Relaxed crystal structures

SrGa2O4 (P21), relaxed in r2SCAN:
{"group": "P2_1", "cell": {"a": 8.494, "b": 8.983, "c": 5.317, "beta": 93.76}, "sites": [["Sr", "2a", 0.4902, 0.0082, 0.2456], ["Sr", "2a", 0.0361, 1, 0.1967], ["Ga", "2a", 0.1906, 0.8331, 0.706], ["Ga", "2a", 0.7974, 0.845, 0.7308], ["Ga", "2a", 0.7158, 0.6726, 0.2241], ["Ga", "2a", 0.6759, 0.1758, 0.8071], ["O", "2a", 0.2645, 0.1687, 0.4292], ["O", "2a", 0.7299, 0.3296, 0.6052], ["O", "2a", 0.347, 0.4927, 0.342], ["O", "2a", 0.27, 0.9843, 0.9108], ["O", "2a", 0.1481, 0.2933, 0.937], ["O", "2a", 0.2102, 0.6569, 0.8837], ["O", "2a", 0.48, 0.2362, 0.9039], ["O", "2a", 0.9896, 0.9075, 0.6308]]}

SrGa2Si4 (Cmc21), relaxed in r2SCAN:
{"group": "Cmc2_1", "cell": {"a": 4.057, "b": 11.01, "c": 12.94}, "sites": [["Sr", "4a", 0, 0.2896, 0.25], ["Ga", "4a", 0, 0.2415, 0.5473], ["Si", "4a", 0, 0.2449, 0.9465], ["Ga", "4a", 0, 0.5645, 0.3444], ["Si", "4a", 0, 0.5705, 0.1536], ["Si", "4a", 0, 0.0216, 0.5875], ["Si", "4a", 0, 0.0324, 0.9093]]}

SrGa2Si4 (Cmc21), no spin, relaxed in r2SCAN:
{"group": "Cmc2_1", "cell": {"a": 4.066, "b": 10.876, "c": 13.1}, "sites": [["Sr", "4a", 0, 0.2899, 0.25], ["Si", "4a", 0, 0.2475, 0.5512], ["Si", "4a", 0, 0.2388, 0.9508], ["Ga", "4a", 0, 0.5694, 0.3455], ["Si", "4a", 0, 0.571, 0.1556], ["Ga", "4a", 0, 0.0238, 0.5889], ["Si", "4a", 0, 0.0274, 0.9073]]}

BaGa2Si4 (Cmc21), relaxed in r2SCAN:
{"group": "Cmc2_1", "cell": {"a": 4.122, "b": 11.082, "c": 13.108}, "sites": [["Ba", "4a", 0, 0.2866, 0.25], ["Ga", "4a", 0, 0.2421, 0.5467], ["Si", "4a", 0, 0.2448, 0.9499], ["Ga", "4a", 0, 0.5639, 0.3479], ["Si", "4a", 0, 0.5697, 0.1548], ["Si", "4a", 0, 0.0217, 0.5885], ["Si", "4a", 0, 0.0321, 0.9125]]}

BaGa2Si4 (Cmcm), no spin, relaxed in r2SCAN:
{"group": "Cmcm", "cell": {"a": 4.117, "b": 10.898, "c": 13.384}, "sites": [["Ba", "4c", 0, 0.2837, 0.25], ["Si", "8f", 0, 0.2427, 0.5482], ["Ga", "8f", 0, 0.5651, 0.3469], ["Si", "8f", 0, 0.0271, 0.5858]]}

BaGa2Si4 (Fddd), relaxed in r2SCAN:
{"group": "Fddd", "origin": 2, "cell": {"a": 5.752, "b": 19.795, "c": 10.956}, "sites": [["Ba", "8a", 0.125, 0.125, 0.125], ["Ga", "16f", 0.125, 0.5085, 0.125], ["Si", "32h", 0.0566, 0.5692, 0.3227]]}

CdGa2O4 (R3m), relaxed in PBEsol:
{"group": "R3m", "cell": {"a": 6.031, "c": 15.32}, "sites": [["Cd", "3a", 0, 0, 0.125], ["Ga", "3a", 0, 0, 0.8827], ["Cd", "3a", 0, 0, 0.4983], ["Ga", "9b", 0.4963, 0.5037, -0.0003], ["O", "3a", 0, 0, 0.2627], ["O", "3a", 0, 0, 0.746], ["O", "9b", 0.1811, 0.8189, 0.0643], ["O", "9b", 0.8292, 0.1708, 0.9273]]}

CaGa2O4 (Pnma), relaxed in PBEsol:
{"group": "Pbnm", "cell": {"a": 5.047, "b": 11.069, "c": 6.178}, "sites": [["Ga", "4a", 0, 0, 0], ["Ca", "4c", 0.9937, 0.2719, 0.25], ["Ga", "4c", 0.4317, 0.075, 0.25], ["O", "4c", 0.7904, 0.0794, 0.25], ["O", "4c", 0.2834, 0.4334, 0.25], ["O", "8d", 0.2484, 0.1384, 0.015]]}

CaGa2O4 (Pnma), relaxed in r2SCAN:
{"group": "Pbnm", "cell": {"a": 5.044, "b": 11.099, "c": 6.179}, "sites": [["Ga", "4a", 0, 0, 0], ["Ca", "4c", 0.993, 0.2718, 0.25], ["Ga", "4c", 0.431, 0.075, 0.25], ["O", "4c", 0.7888, 0.0784, 0.25], ["O", "4c", 0.2837, 0.4342, 0.25], ["O", "8d", 0.2478, 0.1375, 0.0157]]}

PbGa2O4 (Pnma), relaxed in PBEsol:
{"group": "Pbnm", "cell": {"a": 5.043, "b": 12.334, "c": 6.219}, "sites": [["Ga", "4a", 0, 0, 0], ["Pb", "4c", -0.0021, 0.2866, 0.25], ["Ga", "4c", 0.445, 0.063, 0.25], ["O", "4c", 0.8039, 0.0732, 0.25], ["O", "4c", 0.2875, 0.439, 0.25], ["O", "8d", 0.2727, 0.116, 0.0075]]}

CaGa2O4 (P212121), relaxed in PBEsol:
{"group": "P2_12_12_1", "cell": {"a": 9.108, "b": 6.633, "c": 5.336}, "sites": [["Ga", "4a", 0.0131, 0.0295, 0.2072], ["Ca", "4a", 0.3307, 0.2466, 0.1929], ["Ga", "4a", 0.1955, 0.2483, 0.673], ["O", "4a", 0.1647, 0.0382, 0.4452], ["O", "4a", 0.166, 0.4669, 0.4554], ["O", "4a", 0.4035, 0.2444, 0.6225], ["O", "4a", 0.0834, 0.2271, 0.9567]]}

Ga2OF4 (Cc), relaxed in PBEsol:
{"group": "Cc", "cell": {"a": 12.279, "b": 4.723, "c": 5.329, "beta": 103.18}, "sites": [["Ga", "4a", 0.148, 0.275, 0.285], ["Ga", "4a", 0.8542, 0.2209, 0.2174], ["O", "4a", 0.2921, 0.4237, 0.3853], ["F", "4a", 0.6918, 0.4268, 0.1302], ["F", "4a", 0.0053, 0.1023, 0.2601], ["F", "4a", 0.0912, 0.4233, 0.9572], ["F", "4a", 0.8871, 0.4326, 0.5281]]}

Ga2OF4 (P21/c), relaxed in r2SCAN:
{"group": "P2_1/n", "cell": {"a": 12.401, "b": 4.69, "c": 5.279, "beta": 103.64}, "sites": [["Ga", "4e", 0.1584, 0.2374, 0.2766], ["Ga", "4e", 0.8675, 0.2493, 0.2051], ["O", "4e", 0.3003, 0.4048, 0.3824], ["F", "4e", 0.7015, 0.4499, 0.1264], ["F", "4e", 0.0104, 0.0992, 0.2631], ["F", "4e", 0.0979, 0.4116, 0.9537], ["F", "4e", 0.8924, 0.4451, 0.5189]]}

Ga2OF4 (P-1), relaxed in r2SCAN:
{"group": "P-1", "cell": {"a": 6.543, "b": 4.714, "c": 5.302, "alpha": 87.15, "beta": 101.44, "gamma": 70.54}, "sites": [["Ga", "2i", 0.3022, 0.1184, 0.3046], ["Ga", "2i", 0.7189, 0.3724, 0.2281], ["O", "2i", 0.5958, 0.1281, 0.3731], ["F", "2i", 0.4017, 0.7212, 0.1228], ["F", "2i", 0.0092, 0.1003, 0.244], ["F", "2i", 0.2144, 0.3334, 0.9655], ["F", "2i", 0.805, 0.5184, 0.5385]]}

Ga2OF4 (P-3c1), relaxed in r2SCAN:
{"group": "P-3c1", "cell": {"a": 5.007, "c": 21.67}, "sites": [["Ga", "2a", 0, 0, 0.25], ["Ga", "2b", 0, 0, 0], ["Ga", "4d", "1/3", "2/3", 0.1], ["Ga", "4d", "1/3", "2/3", 0.297], ["O", "6f", 0.3513, 0, 0.25], ["F", "12g", 0.0063, 0.3729, 0.852], ["F", "12g", 0.0545, 0.3347, 0.0497]]}

Ga2OF4 (P21/c), relaxed in r2SCAN:
{"group": "P2_1/c", "cell": {"a": 6.586, "b": 7.495, "c": 7.183, "beta": 106.49}, "sites": [["Ga", "4e", 0.8086, 0.2566, 0.8246], ["Ga", "4e", 0.2109, 0.2477, 0.1782], ["O", "4e", 0.1084, 0.2773, 0.902], ["F", "4e", 0.5038, 0.2533, 0.7476], ["F", "4e", 0.8099, 0.3069, 0.0766], ["F", "4e", 0.7711, 0.5024, 0.7682], ["F", "4e", 0.7924, 0.0057, 0.8653]]}
